Relaxed structures: Fd-3m LaRu2(111) on P63/mmc MoS2(0001)

1 cell of LaRu2(111) on 3 of MoS2(0001), with [1-10] along [1-100]; the film is strained by +1.6% and +1.6% in the plane and −2.5% along its normal. The learned potential PET-MAD placed the film on the substrate, for up to three pairs of terminations. DFT then relaxed up to 6 Å on each side of the interface, with the rest of the substrate held and the rest of the film rigid, and the same atoms of each slab alone.

The strained slab of Fd-3m LaRu2(111) alone (6 La and 12 Ru atoms), relaxed in r2SCAN+rVV10:
18
Lattice="0 5.4989 0 -4.7622 -2.7494 0 0 0 25.6" pbc="T T F"
Ru -3.163 -1.791 6.879
La -4.758 0.963 6.871
Ru -2.309 -0.285 8.543
Ru -0.123 0.966 8.548
Ru -2.308 2.22 8.545
La -4.761 0.962 10.264
Ru -1.578 0.971 10.925
La -3.167 -1.778 11.306
Ru -0.794 2.353 12.947
Ru -0.792 -0.402 12.952
Ru -3.173 0.968 12.95
La -3.181 -1.772 14.541
Ru -0.008 3.732 15.169
La -1.598 0.98 15.569
Ru -3.951 -0.433 17.286
Ru -3.958 2.367 17.285
Ru -1.588 3.727 17.281
La -1.586 0.99 18.766

The interface (6 La, 12 Mo, 12 Ru and 24 S atoms), relaxed in r2SCAN+rVV10:
54
Lattice="0 5.4989 0 -4.7622 -2.7494 0 0 0 50.4" pbc="T T F"
S -3.176 -1.832 7.171
S -1.589 0.918 7.171
S -0.001 3.667 7.171
Mo -1.59 -0.916 8.726
Mo -3.177 1.833 8.726
Mo -0.002 1.833 8.726
S -3.177 -1.831 10.282
S -1.589 0.918 10.282
S -0.002 3.668 10.282
S -1.587 -0.916 13.332
S -3.175 1.833 13.332
S 0 1.833 13.332
Mo -3.175 -1.833 14.887
Mo -1.587 0.916 14.887
Mo 0 3.666 14.887
S -1.587 -0.916 16.443
S -3.175 1.833 16.443
S 0 1.833 16.443
S -3.175 -1.833 19.533
S -1.587 0.916 19.533
S 0 3.666 19.533
Mo -1.587 -0.916 21.089
Mo -3.175 1.833 21.089
Mo 0 1.833 21.089
S -3.175 -1.833 22.644
S -1.587 0.916 22.644
S 0 3.666 22.644
S -3.228 1.759 25.726
S -0.049 1.761 25.726
S -1.635 4.509 25.728
Mo -1.639 0.846 27.282
Mo -3.224 3.59 27.282
Mo -0.049 3.591 27.288
S -1.658 4.52 28.849
S -0.048 1.736 28.852
S -3.21 1.772 28.852
La -0.07 3.59 31.3
Ru -2.624 -0.933 32.927
Ru -2.557 2.125 32.908
Ru -0.415 0.663 33.023
La -4.755 0.538 34.623
Ru -1.52 0.517 35.124
La -3.125 3.259 35.705
Ru -3.152 0.484 37.276
Ru -0.774 1.869 37.272
Ru -0.772 4.613 37.278
La -3.153 3.239 38.954
Ru -4.738 0.489 39.325
La -1.564 0.494 40.001
Ru -4.002 -0.78 41.675
Ru -4.011 1.757 41.682
Ru -1.436 3.237 41.675
La -1.559 0.491 43.382
Ru -3.143 3.231 43.369

The strained slab of Fd-3m LaRu2(111) alone (6 La and 12 Ru atoms), relaxed in r2SCAN+rVV10:
18
Lattice="0 5.4989 0 -4.7622 -2.7494 0 0 0 25.6" pbc="T T F"
La -1.219 3.051 6.819
Ru -3.06 1.593 8.327
Ru -3.126 -1.191 8.355
Ru -0.657 0.277 8.373
La -0.375 3.026 10.024
Ru -1.879 0.287 10.486
La -3.511 3.022 11.096
Ru -3.56 0.259 12.658
Ru -1.181 1.644 12.654
Ru -1.179 4.388 12.66
La -3.56 3.014 14.336
Ru -0.383 3.014 14.707
La -1.971 0.269 15.383
Ru -4.409 -1.004 17.057
Ru -4.419 1.532 17.064
Ru -1.844 3.013 17.057
La -1.966 0.267 18.764
Ru -3.551 3.006 18.751
